Relaxed surfaces of MgTe (P4/nmm)

Miller indices refer to the conventional cell with roughly a = 4.5 Å, c = 6.1 Å. A slab's termination, or an adsorbate's site, needn't be the most stable one. Unless it was free, the lattice is the bulk crystal's, which may come from another functional.

A (001) slab (6 Mg and 6 Te atoms), relaxed in r2SCAN+rVV10:
12
Lattice="4.7742 0 0 0 4.7742 0 0 0 28.3848" pbc="T T F"
Te 1.194 1.194 7.141
Mg 3.581 1.194 8.671
Mg 1.194 3.581 8.671
Te 3.581 3.581 10.19
Te 1.194 1.194 12.675
Mg 3.581 1.194 14.192
Mg 1.194 3.581 14.192
Te 3.581 3.581 15.71
Te 1.194 1.194 18.195
Mg 3.581 1.194 19.714
Mg 1.194 3.581 19.714
Te 3.581 3.581 21.244
